Relaxed structures from a DFT study of these cases:
- (1-ethyl-1,4-cyclohexadiene)(ethylbenzene)ruthenium adsorbed on a full inhibitor layer of butylphosphonic acid (bound by BuPO3H2 → PC4H10O3* + ½ H2; 5.6 per nm²) on bare TiN(100)
- the reaction [C4H10O3P]* + Ru(PhEt)(Et-chd) → [C4H10O3P]Ru(PhEt)* + Et-chd (Ru(PhEt)(Et-chd) = (1-ethyl-1,4-cyclohexadiene)(ethylbenzene)ruthenium) at a full inhibitor layer of butylphosphonic acid (bound by BuPO3H2 → PC4H10O3* + ½ H2; 5.6 per nm²) on bare TiN(100)
- the reaction Ru(PhEt)(Et-chd) → Ru(PhEt)* + Et-chd* (Ru(PhEt)(Et-chd) = (1-ethyl-1,4-cyclohexadiene)(ethylbenzene)ruthenium) at a full inhibitor layer of butylphosphonic acid (bound by BuPO3H2 → PC4H10O3* + ½ H2; 5.6 per nm²) on bare TiN(100)
- (1-ethyl-1,4-cyclohexadiene)(ethylbenzene)ruthenium adsorbed on a full inhibitor layer of butylphosphonic acid (bound by BuPO3H2 → PC4H10O3* + ½ H2; 5.6 per nm²), less one molecule per cell, on bare TiN(100)
- the reaction [C4H10O3P]* + Ru(PhEt)(Et-chd) → [C4H10O3P]Ru(PhEt)* + Et-chd (Ru(PhEt)(Et-chd) = (1-ethyl-1,4-cyclohexadiene)(ethylbenzene)ruthenium) at a full inhibitor layer of butylphosphonic acid (bound by BuPO3H2 → PC4H10O3* + ½ H2; 5.6 per nm²), less one molecule per cell, on bare TiN(100)
- the reaction Ru(PhEt)(Et-chd) → Ru(PhEt)* + Et-chd* (Ru(PhEt)(Et-chd) = (1-ethyl-1,4-cyclohexadiene)(ethylbenzene)ruthenium) at a full inhibitor layer of butylphosphonic acid (bound by BuPO3H2 → PC4H10O3* + ½ H2; 5.6 per nm²), less one molecule per cell, on bare TiN(100)

They can include metastable forms and reference structures, such as a clean host or a free molecule. Learned potentials proposed many of the starting structures, and made any amorphous part.

A slab (C56H122N80O30P10RuTi80), relaxed in r2SCAN+rVV10 with the first 80 atoms held:
379
Lattice="13.3585 0 0 0 13.3585 0 0 0 35" pbc="T T F"
N 0 0 6
N 6.679 0 6
Ti 4.676 0.668 6
Ti 11.355 0.668 6
N 2.672 1.336 6
N 9.351 1.336 6
Ti 0.668 2.004 6
Ti 7.347 2.004 6
N 5.343 2.672 6
N 12.023 2.672 6
Ti 3.34 3.34 6
Ti 10.019 3.34 6
N 1.336 4.008 6
N 8.015 4.008 6
Ti 6.011 4.676 6
Ti 12.691 4.676 6
N 4.008 5.343 6
N 10.687 5.343 6
Ti 2.004 6.011 6
Ti 8.683 6.011 6
N 0 6.679 6
N 6.679 6.679 6
Ti 4.676 7.347 6
Ti 11.355 7.347 6
N 2.672 8.015 6
N 9.351 8.015 6
Ti 0.668 8.683 6
Ti 7.347 8.683 6
N 5.343 9.351 6
N 12.023 9.351 6
Ti 3.34 10.019 6
Ti 10.019 10.019 6
N 1.336 10.687 6
N 8.015 10.687 6
Ti 6.011 11.355 6
Ti 12.691 11.355 6
N 4.008 12.023 6
N 10.687 12.023 6
Ti 2.004 12.691 6
Ti 8.683 12.691 6
Ti 0 0 8.112
Ti 6.679 0 8.112
N 4.676 0.668 8.112
N 11.355 0.668 8.112
Ti 2.672 1.336 8.112
Ti 9.351 1.336 8.112
N 0.668 2.004 8.112
N 7.347 2.004 8.112
Ti 5.343 2.672 8.112
Ti 12.023 2.672 8.112
N 3.34 3.34 8.112
N 10.019 3.34 8.112
Ti 1.336 4.008 8.112
Ti 8.015 4.008 8.112
N 6.011 4.676 8.112
N 12.691 4.676 8.112
Ti 4.008 5.343 8.112
Ti 10.687 5.343 8.112
N 2.004 6.011 8.112
N 8.683 6.011 8.112
Ti 0 6.679 8.112
Ti 6.679 6.679 8.112
N 4.676 7.347 8.112
N 11.355 7.347 8.112
Ti 2.672 8.015 8.112
Ti 9.351 8.015 8.112
N 0.668 8.683 8.112
N 7.347 8.683 8.112
Ti 5.343 9.351 8.112
Ti 12.023 9.351 8.112
N 3.34 10.019 8.112
N 10.019 10.019 8.112
Ti 1.336 10.687 8.112
Ti 8.015 10.687 8.112
N 6.011 11.355 8.112
N 12.691 11.355 8.112
Ti 4.008 12.023 8.112
Ti 10.687 12.023 8.112
N 2.004 12.691 8.112
N 8.683 12.691 8.112
Ti 4.675 0.671 10.228
Ti 11.356 0.665 10.222
Ti 0.667 2.007 10.228
Ti 7.349 2.002 10.221
Ti 3.341 3.337 10.221
Ti 10.019 3.343 10.228
Ti 6.011 4.679 10.228
Ti 12.692 4.673 10.222
Ti 2.003 6.015 10.228
Ti 8.685 6.009 10.222
Ti 4.677 7.345 10.222
Ti 11.354 7.351 10.228
Ti 0.669 8.681 10.222
Ti 7.347 8.686 10.228
Ti 3.339 10.022 10.228
Ti 10.021 10.016 10.222
Ti 6.013 11.352 10.221
Ti 12.69 11.358 10.228
Ti 2.005 12.688 10.222
Ti 8.683 12.694 10.228
N 0.002 0.001 10.256
N 6.679 -0.001 10.254
N 2.671 1.335 10.255
N 9.353 1.337 10.256
N 5.345 2.673 10.256
N 12.022 2.671 10.255
N 1.338 4.009 10.256
N 8.015 4.007 10.255
N 4.007 5.343 10.255
N 10.689 5.345 10.256
N -0.001 6.679 10.255
N 6.681 6.681 10.256
N 2.674 8.017 10.256
N 9.351 8.015 10.255
N 5.343 9.35 10.255
N 12.025 9.352 10.256
N 1.335 10.686 10.256
N 8.017 10.688 10.256
N 4.009 12.024 10.256
N 10.686 12.022 10.255
N 4.668 0.685 12.303
N 11.361 0.652 12.284
N 0.661 2.021 12.304
N 7.353 1.988 12.283
N 3.346 3.323 12.284
N 10.012 3.356 12.304
N 6.005 4.692 12.304
N 12.697 4.659 12.284
N 1.997 6.028 12.304
N 8.69 5.995 12.284
N 4.682 7.33 12.284
N 11.348 7.364 12.305
N 0.674 8.667 12.284
N 7.341 8.699 12.305
N 3.333 10.035 12.305
N 10.025 10.002 12.284
N 6.018 11.338 12.283
N 12.684 11.371 12.305
N 2.01 12.674 12.284
N 8.676 12.707 12.304
Ti -0.001 0.003 12.359
Ti 6.685 0.001 12.373
Ti 2.677 1.337 12.375
Ti 9.351 1.339 12.359
Ti 5.343 2.675 12.359
Ti 12.028 2.673 12.376
Ti 1.336 4.011 12.359
Ti 8.02 4.008 12.376
Ti 4.013 5.344 12.376
Ti 10.687 5.346 12.36
Ti 0.005 6.68 12.376
Ti 6.679 6.682 12.36
Ti 2.671 8.017 12.359
Ti 9.356 8.016 12.376
Ti 5.349 9.351 12.375
Ti 12.022 9.354 12.361
Ti 1.341 10.687 12.376
Ti 8.014 10.689 12.36
Ti 4.007 12.025 12.359
Ti 10.692 12.023 12.376
O 6.502 13.233 14.347
O 0.197 0.101 14.443
O 2.492 1.209 14.351
O 9.55 1.436 14.443
O 11.844 2.543 14.351
O 5.544 2.771 14.444
O 7.838 3.877 14.352
O 1.539 4.108 14.444
O 3.833 5.215 14.352
O 10.89 5.443 14.446
O 13.184 6.551 14.352
O 6.881 6.775 14.445
O 9.175 7.885 14.352
O 2.872 8.11 14.444
O 5.167 9.218 14.352
O 12.223 9.45 14.446
O 1.158 10.559 14.353
O 8.215 10.784 14.445
O 10.508 11.894 14.352
O 4.208 12.12 14.441
P 1.306 0.832 15.223
P 10.66 2.163 15.224
P 6.655 3.494 15.226
P 2.65 4.833 15.226
P 12.001 6.169 15.226
P 7.992 7.502 15.225
P 3.983 8.836 15.224
P 13.332 10.179 15.227
P 9.323 11.515 15.224
P 5.318 12.851 15.219
H 8.922 0.255 15.286
H 4.914 1.59 15.286
H 0.909 2.932 15.285
H 10.261 4.262 15.29
H 6.253 5.592 15.293
H 2.243 6.93 15.292
H 11.597 8.267 15.294
H 7.588 9.6 15.293
H 3.579 10.935 15.287
H 12.928 12.278 15.29
O 4.762 0.798 15.885
O 0.754 2.141 15.886
O 10.109 3.47 15.891
O 6.105 4.801 15.895
O 2.097 6.139 15.895
O 11.449 7.476 15.896
O 7.44 8.808 15.894
O 3.43 10.144 15.889
O 12.779 11.487 15.892
O 8.769 12.823 15.887
H 11.323 0.166 16.295
H 7.319 1.495 16.289
H 3.31 2.834 16.294
H 12.663 4.171 16.295
H 8.656 5.503 16.289
H 4.645 6.84 16.299
H 0.635 8.185 16.306
H 9.987 9.522 16.305
H 5.981 10.855 16.29
H 1.964 12.197 16.305
C 11.193 1.197 16.634
C 7.19 2.524 16.632
C 3.185 3.865 16.634
C 12.536 5.202 16.635
C 8.528 6.533 16.631
C 4.517 7.872 16.635
C 0.507 9.217 16.64
C 9.853 10.554 16.639
C 5.849 11.885 16.628
C 1.836 13.23 16.637
H 2.831 0.261 16.86
H 12.188 1.587 16.858
H 8.186 2.913 16.856
H 4.183 4.252 16.854
H 0.174 5.59 16.857
H 9.525 6.921 16.854
H 5.514 8.262 16.855
H 1.503 9.607 16.862
H 10.846 10.947 16.868
H 6.841 12.275 16.865
H 3.948 11.601 17.621
H 9.32 0.879 17.673
H 5.318 2.204 17.674
H 1.313 3.561 17.681
H 10.662 4.893 17.674
H 6.653 6.226 17.672
H 2.652 7.544 17.687
H 11.99 8.913 17.681
H 7.97 10.242 17.662
H 13.318 12.924 17.675
C 10.32 1.255 17.889
C 6.32 2.576 17.889
C 2.319 3.925 17.893
C 11.665 5.26 17.89
C 7.659 6.587 17.888
C 3.648 7.937 17.892
C 12.993 9.283 17.894
C 8.969 10.615 17.886
C 4.953 11.946 17.864
C 0.959 13.301 17.888
H 0.851 0.987 18.201
H 10.21 2.296 18.211
H 6.214 3.615 18.22
H 2.221 4.966 18.221
H 11.563 6.301 18.217
H 7.563 7.627 18.221
H 3.524 8.982 18.196
H 12.889 10.326 18.214
H 8.859 11.657 18.207
H 4.863 12.984 18.201
H 7.111 0.725 18.638
H 3.088 2.069 18.649
H 8.423 4.725 18.632
H 5.701 10.078 18.618
H 12.435 3.406 18.65
H 4.454 6.116 18.696
H 0.405 7.435 18.671
H 9.768 8.777 18.659
H 1.735 11.462 18.672
H 11.11 12.77 18.654
C 10.933 0.432 19.017
C 6.933 1.743 19.01
C 2.928 3.091 19.015
C 12.271 4.428 19.015
C 8.264 5.745 19.005
C 4.275 7.145 19.034
C 0.241 8.461 19.026
C 9.566 9.793 19.023
C 5.507 11.09 18.996
C 1.571 12.489 19.023
H 9.259 6.133 19.248
H 11.92 0.839 19.261
H 7.92 2.147 19.259
H 3.923 3.482 19.254
H 13.263 4.822 19.26
H 5.263 7.561 19.261
H 1.233 8.858 19.267
H 10.539 10.212 19.299
H 6.479 11.486 19.31
H 2.564 12.889 19.253
H 3.61 10.571 19.915
H 7.714 9.245 20.005
H 5.1 1.234 20.057
H 1.09 2.63 20.074
H 10.428 3.959 20.063
H 6.422 5.287 20.061
H 2.451 6.665 20.109
H 11.756 8.003 20.078
H 13.1 12.029 20.098
H 9.102 13.289 20.076
C 8.665 9.727 20.247
C 4.569 11.019 20.191
C 10.077 0.384 20.275
C 6.076 1.68 20.266
C 2.078 3.053 20.276
C 11.412 4.389 20.271
C 7.412 5.702 20.264
C 3.424 7.126 20.296
C 12.74 8.434 20.282
C 0.725 12.466 20.288
H 8.434 10.725 20.628
H 4.362 12.017 20.586
H 0.568 0.117 20.676
H 9.898 1.386 20.673
H 5.899 2.679 20.676
H 1.928 4.058 20.682
H 11.254 5.393 20.672
H 7.269 6.705 20.676
H 3.241 8.14 20.662
H 12.582 9.443 20.674
H 6.557 1.082 21.045
H 7.878 5.09 21.04
H 5.001 10.429 21.001
H 2.55 2.448 21.053
H 11.881 3.788 21.053
H 3.913 6.567 21.098
H 13.209 7.84 21.07
H 9.131 9.166 21.06
H 1.207 11.879 21.074
H 10.562 13.157 21.059
H 6.153 8.527 21.706
H 6.365 11.95 21.962
H 8.797 11.949 22.47
H 4.487 0.911 22.582
C 6.124 8.54 22.789
H 4.088 9.276 22.883
H 4.002 11.834 22.917
H 8.188 7.935 23.041
C 6.707 12.039 22.988
H 2.887 0.688 23.307
C 8.166 12.329 23.274
H 8.409 0.04 23.406
C 3.96 0.56 23.472
C 7.269 8.224 23.535
C 4.952 8.967 23.458
C 4.306 12.456 23.764
C 5.773 12.265 24.032
Ru 6.581 10.265 24.218
H 4.249 1.207 24.304
C 8.329 11.481 24.516
H 3.731 12.112 24.63
H 9.263 10.963 24.706
C 4.873 8.958 24.881
C 7.209 8.294 24.958
H 6.76 0.457 25.282
C 6.363 12.786 25.332
H 3.949 9.244 25.364
H 8.102 8.091 25.538
C 6 8.597 25.646
C 7.404 11.713 25.566
H 5.603 12.766 26.118
H 7.619 11.374 26.575
C 5.987 8.584 27.151
H 5.127 10.549 27.419
H 5.789 7.558 27.484
H 6.997 8.82 27.497
H 3.958 9.238 27.603
C 4.989 9.535 27.799
H 5.123 9.549 28.881

A slab (C56H122N80O30P10RuTi80), relaxed in r2SCAN+rVV10 with the first 80 atoms held:
379
Lattice="13.3585 0 0 0 13.3585 0 0 0 35" pbc="T T F"
N 0 0 6
N 6.679 0 6
Ti 4.676 0.668 6
Ti 11.355 0.668 6
N 2.672 1.336 6
N 9.351 1.336 6
Ti 0.668 2.004 6
Ti 7.347 2.004 6
N 5.343 2.672 6
N 12.023 2.672 6
Ti 3.34 3.34 6
Ti 10.019 3.34 6
N 1.336 4.008 6
N 8.015 4.008 6
Ti 6.011 4.676 6
Ti 12.691 4.676 6
N 4.008 5.343 6
N 10.687 5.343 6
Ti 2.004 6.011 6
Ti 8.683 6.011 6
N 0 6.679 6
N 6.679 6.679 6
Ti 4.676 7.347 6
Ti 11.355 7.347 6
N 2.672 8.015 6
N 9.351 8.015 6
Ti 0.668 8.683 6
Ti 7.347 8.683 6
N 5.343 9.351 6
N 12.023 9.351 6
Ti 3.34 10.019 6
Ti 10.019 10.019 6
N 1.336 10.687 6
N 8.015 10.687 6
Ti 6.011 11.355 6
Ti 12.691 11.355 6
N 4.008 12.023 6
N 10.687 12.023 6
Ti 2.004 12.691 6
Ti 8.683 12.691 6
Ti 0 0 8.112
Ti 6.679 0 8.112
N 4.676 0.668 8.112
N 11.355 0.668 8.112
Ti 2.672 1.336 8.112
Ti 9.351 1.336 8.112
N 0.668 2.004 8.112
N 7.347 2.004 8.112
Ti 5.343 2.672 8.112
Ti 12.023 2.672 8.112
N 3.34 3.34 8.112
N 10.019 3.34 8.112
Ti 1.336 4.008 8.112
Ti 8.015 4.008 8.112
N 6.011 4.676 8.112
N 12.691 4.676 8.112
Ti 4.008 5.343 8.112
Ti 10.687 5.343 8.112
N 2.004 6.011 8.112
N 8.683 6.011 8.112
Ti 0 6.679 8.112
Ti 6.679 6.679 8.112
N 4.676 7.347 8.112
N 11.355 7.347 8.112
Ti 2.672 8.015 8.112
Ti 9.351 8.015 8.112
N 0.668 8.683 8.112
N 7.347 8.683 8.112
Ti 5.343 9.351 8.112
Ti 12.023 9.351 8.112
N 3.34 10.019 8.112
N 10.019 10.019 8.112
Ti 1.336 10.687 8.112
Ti 8.015 10.687 8.112
N 6.011 11.355 8.112
N 12.691 11.355 8.112
Ti 4.008 12.023 8.112
Ti 10.687 12.023 8.112
N 2.004 12.691 8.112
N 8.683 12.691 8.112
Ti 4.675 0.672 10.228
Ti 11.357 0.666 10.221
Ti 0.668 2.008 10.228
Ti 7.349 2.002 10.221
Ti 3.342 3.337 10.222
Ti 10.019 3.344 10.228
Ti 6.011 4.679 10.228
Ti 12.692 4.673 10.222
Ti 2.003 6.015 10.228
Ti 8.685 6.009 10.222
Ti 4.677 7.344 10.222
Ti 11.354 7.351 10.229
Ti 0.669 8.68 10.222
Ti 7.347 8.686 10.228
Ti 3.339 10.022 10.228
Ti 10.021 10.016 10.222
Ti 6.013 11.352 10.221
Ti 12.69 11.358 10.228
Ti 2.005 12.688 10.222
Ti 8.683 12.694 10.227
N 0.002 0.002 10.256
N 6.679 0 10.254
N 2.671 1.335 10.255
N 9.353 1.338 10.256
N 5.346 2.674 10.256
N 12.022 2.671 10.255
N 1.338 4.009 10.256
N 8.014 4.007 10.256
N 4.007 5.343 10.256
N 10.689 5.345 10.256
N -0.001 6.679 10.256
N 6.682 6.681 10.256
N 2.674 8.017 10.256
N 9.35 8.014 10.256
N 5.343 9.35 10.255
N 12.025 9.353 10.256
N 1.335 10.686 10.256
N 8.017 10.688 10.256
N 4.01 12.024 10.256
N 10.686 12.022 10.254
N 4.669 0.685 12.303
N 11.361 0.652 12.283
N 0.661 2.021 12.304
N 7.354 1.988 12.283
N 3.346 3.323 12.284
N 10.013 3.357 12.304
N 6.005 4.692 12.305
N 12.697 4.659 12.284
N 1.997 6.027 12.304
N 8.689 5.995 12.284
N 4.682 7.33 12.283
N 11.348 7.364 12.305
N 0.674 8.667 12.284
N 7.34 8.7 12.305
N 3.333 10.035 12.304
N 10.025 10.003 12.283
N 6.018 11.338 12.283
N 12.684 11.372 12.304
N 2.01 12.674 12.284
N 8.676 12.708 12.302
Ti 0 0.003 12.36
Ti 6.685 0.002 12.372
Ti 2.677 1.337 12.376
Ti 9.351 1.339 12.359
Ti 5.343 2.675 12.361
Ti 12.028 2.673 12.376
Ti 1.336 4.01 12.36
Ti 8.02 4.008 12.377
Ti 4.013 5.344 12.377
Ti 10.687 5.346 12.361
Ti 0.005 6.68 12.377
Ti 6.679 6.682 12.361
Ti 2.67 8.017 12.359
Ti 9.356 8.016 12.376
Ti 5.348 9.351 12.376
Ti 12.022 9.354 12.361
Ti 1.341 10.687 12.377
Ti 8.014 10.69 12.359
Ti 4.007 12.025 12.359
Ti 10.693 12.024 12.373
O 10.511 11.898 14.347
O 6.502 13.236 14.345
O 0.201 0.1 14.444
O 2.495 1.208 14.351
O 9.553 1.438 14.443
O 11.847 2.545 14.351
O 5.546 2.771 14.447
O 7.839 3.879 14.353
O 1.538 4.104 14.444
O 3.832 5.213 14.353
O 10.888 5.443 14.446
O 13.182 6.55 14.353
O 6.881 6.775 14.446
O 9.174 7.885 14.353
O 2.868 8.108 14.441
O 5.164 9.215 14.351
O 12.222 9.45 14.446
O 1.158 10.557 14.354
O 8.216 10.788 14.44
O 4.208 12.123 14.44
P 1.311 0.827 15.225
P 10.664 2.164 15.225
P 6.657 3.496 15.228
P 2.648 4.83 15.226
P 11.998 6.17 15.227
P 7.989 7.505 15.225
P 3.978 8.834 15.222
P 13.332 10.178 15.227
P 9.325 11.519 15.219
P 5.32 12.85 15.218
H 8.925 0.26 15.283
H 4.916 1.589 15.293
H 0.908 2.925 15.291
H 10.26 4.262 15.293
H 6.253 5.593 15.297
H 2.237 6.926 15.291
H 11.594 8.268 15.292
H 7.588 9.604 15.286
H 3.578 10.934 15.286
H 12.931 12.277 15.289
O 4.767 0.795 15.892
O 0.759 2.134 15.892
O 10.113 3.47 15.894
O 6.107 4.802 15.9
O 2.093 6.135 15.894
O 11.446 7.477 15.894
O 7.436 8.814 15.888
O 3.426 10.143 15.886
O 12.78 11.487 15.892
O 8.771 12.827 15.883
H 11.326 0.165 16.293
H 7.325 1.497 16.289
H 3.31 2.832 16.296
H 12.657 4.173 16.304
H 8.648 5.512 16.311
H 4.639 6.837 16.297
H 0.63 8.183 16.31
H 9.985 9.525 16.295
H 5.988 10.85 16.264
H 1.969 12.188 16.297
C 11.198 1.196 16.633
C 7.195 2.525 16.634
C 3.184 3.863 16.635
C 12.531 5.205 16.639
C 8.522 6.546 16.641
C 4.508 7.868 16.634
C 0.503 9.216 16.643
C 9.856 10.557 16.63
C 5.856 11.876 16.616
C 1.845 13.22 16.634
H 2.843 0.248 16.854
H 12.194 1.584 16.855
H 8.191 2.915 16.856
H 4.182 4.25 16.855
H 0.169 5.593 16.86
H 9.518 6.936 16.862
H 5.504 8.258 16.859
H 1.499 9.604 16.867
H 10.85 10.947 16.858
H 6.849 12.264 16.851
H 3.96 11.585 17.62
H 9.327 0.88 17.677
H 5.321 2.215 17.676
H 1.31 3.562 17.68
H 10.655 4.904 17.68
H 6.649 6.238 17.685
H 2.638 7.536 17.676
H 11.981 8.918 17.676
H 7.973 10.253 17.655
H 13.331 12.917 17.679
C 10.328 1.253 17.89
C 6.327 2.573 17.893
C 2.317 3.922 17.894
C 11.659 5.272 17.894
C 7.648 6.62 17.895
C 3.633 7.93 17.886
C 12.984 9.285 17.894
C 8.974 10.623 17.876
C 4.971 11.914 17.86
C 0.976 13.284 17.891
H 0.876 0.968 18.215
H 10.222 2.295 18.215
H 6.233 3.61 18.235
H 2.223 4.962 18.225
H 11.558 6.316 18.213
H 7.536 7.666 18.201
H 3.506 8.974 18.192
H 12.882 10.328 18.212
H 8.868 11.666 18.197
H 4.895 12.944 18.227
H 5.718 10.02 18.538
H 7.102 0.706 18.616
H 3.078 2.06 18.642
H 12.422 3.422 18.67
H 8.429 4.788 18.701
H 4.445 6.111 18.686
H 0.386 7.435 18.676
H 9.746 8.777 18.651
H 1.745 11.432 18.652
H 11.111 12.764 18.652
C 10.943 0.428 19.015
C 6.933 1.72 19.003
C 2.922 3.081 19.013
C 12.264 4.449 19.025
C 8.26 5.819 19.038
C 4.255 7.136 19.029
C 0.223 8.462 19.03
C 9.572 9.8 19.008
C 5.534 11.018 18.956
C 1.586 12.455 19.016
H 11.936 0.828 19.251
H 7.924 2.111 19.258
H 3.918 3.467 19.255
H 13.259 4.839 19.263
H 9.251 6.223 19.271
H 5.237 7.559 19.267
H 1.215 8.855 19.276
H 10.56 10.201 19.261
H 6.513 11.399 19.268
H 2.582 12.847 19.253
H 3.641 10.506 19.885
H 5.088 1.228 20.032
H 1.079 2.626 20.067
H 10.422 4.002 20.083
H 6.428 5.352 20.108
H 2.422 6.645 20.085
H 11.73 8.012 20.073
H 7.727 9.316 20.05
H 13.108 12.002 20.081
H 9.117 13.3 20.089
C 4.62 10.905 20.164
C 10.097 0.388 20.278
C 6.073 1.647 20.256
C 2.07 3.041 20.273
C 11.408 4.428 20.283
C 7.403 5.809 20.296
C 3.396 7.1 20.285
C 12.716 8.437 20.282
C 8.704 9.765 20.255
C 0.739 12.421 20.28
H 8.525 10.771 20.647
H 4.457 11.881 20.628
H 0.596 0.067 20.687
H 9.929 1.393 20.676
H 5.917 2.638 20.69
H 1.927 4.044 20.685
H 11.258 5.438 20.674
H 7.222 6.826 20.656
H 3.213 8.108 20.669
H 12.561 9.445 20.676
H 5.048 10.245 20.923
H 6.537 1.018 21.021
H 2.536 2.426 21.047
H 9.182 9.188 21.047
H 11.876 3.832 21.071
H 7.884 5.252 21.103
H 3.877 6.523 21.078
H 13.177 7.838 21.071
H 1.212 11.812 21.054
H 10.585 13.16 21.06
H 6.569 11.608 22.01
H 4.329 0.346 22.194
H 7.886 8.23 22.625
H 5.424 8.607 22.628
H 8.938 12.065 22.602
H 10.109 7.858 22.761
H 4.187 11.285 22.898
H 2.733 13.322 22.857
C 6.83 11.925 23.015
C 3.796 0.043 23.098
H 8.291 0.226 23.237
H 10.15 9.564 23.221
C 8.21 12.484 23.299
C 7.38 8.425 23.561
C 5.968 8.63 23.566
C 10.363 8.55 23.566
C 4.347 12.077 23.634
H 11.436 8.464 23.74
H 3.914 0.843 23.832
C 5.809 12.173 23.972
Ru 6.901 10.397 24.535
H 3.788 11.793 24.532
C 8.413 11.904 24.682
C 9.59 8.244 24.841
C 8.103 8.47 24.771
C 5.265 8.831 24.775
H 4.192 8.978 24.757
H 6.465 0.699 24.949
H 9.401 11.585 25.001
H 9.761 7.2 25.132
C 6.227 13.003 25.174
C 7.399 12.17 25.638
H 9.983 8.85 25.663
H 5.43 12.998 25.922
C 7.398 8.796 25.961
C 5.98 8.954 25.979
H 7.596 12.049 26.699
H 7.957 8.916 26.882
H 5.466 9.156 26.91
